Relaxed surfaces of Tl11Nb8Se16 (R3m)

Miller indices refer to the conventional cell with roughly a = 7.0 Å, c = 61.9 Å. A slab's termination, or an adsorbate's site, needn't be the most stable one. Unless it was free, the lattice is the bulk crystal's, which may come from another functional.

A (0001) slab (8 Nb, 16 Se and 11 Tl atoms), relaxed in r2SCAN+rVV10 with the first 20 atoms held:
35
Lattice="6.9538 0 0 -3.4769 6.0221 0 0 0 32.4915" pbc="T T F"
Nb 1.692 0.977 11.959
Nb 5.261 0.977 11.959
Nb 0 4.015 11.976
Nb 3.477 4.068 11.959
Se 3.477 0.013 13.613
Se 1.75 3.004 13.613
Se 5.204 3.004 13.613
Se 0 0 13.663
Tl 0 4.015 16.118
Tl 1.745 1.007 16.249
Tl 5.209 1.007 16.249
Tl 3.477 4.007 16.249
Se 0 0 18.82
Se -1.733 3.014 18.812
Se 1.733 3.014 18.812
Se 0 6.015 18.812
Nb 1.748 1.009 20.477
Nb 5.206 1.009 20.477
Nb 0 4.015 20.487
Nb 3.477 4.003 20.477
Tl 5.148 0.955 7.897
Tl -0.019 4.004 7.943
Tl 3.4 3.98 7.897
Se 0.019 0.011 10.242
Se 3.46 0.01 10.304
Se 1.739 2.991 10.304
Se 5.212 3.009 10.335
Se 0 0 22.114
Se 3.477 0.002 22.13
Se 1.74 3.011 22.13
Se 5.214 3.01 22.13
Tl 0.124 0 25.042
Tl 3.472 0 25.059
Tl 5.152 2.899 25.059
Tl 1.675 3.122 25.059
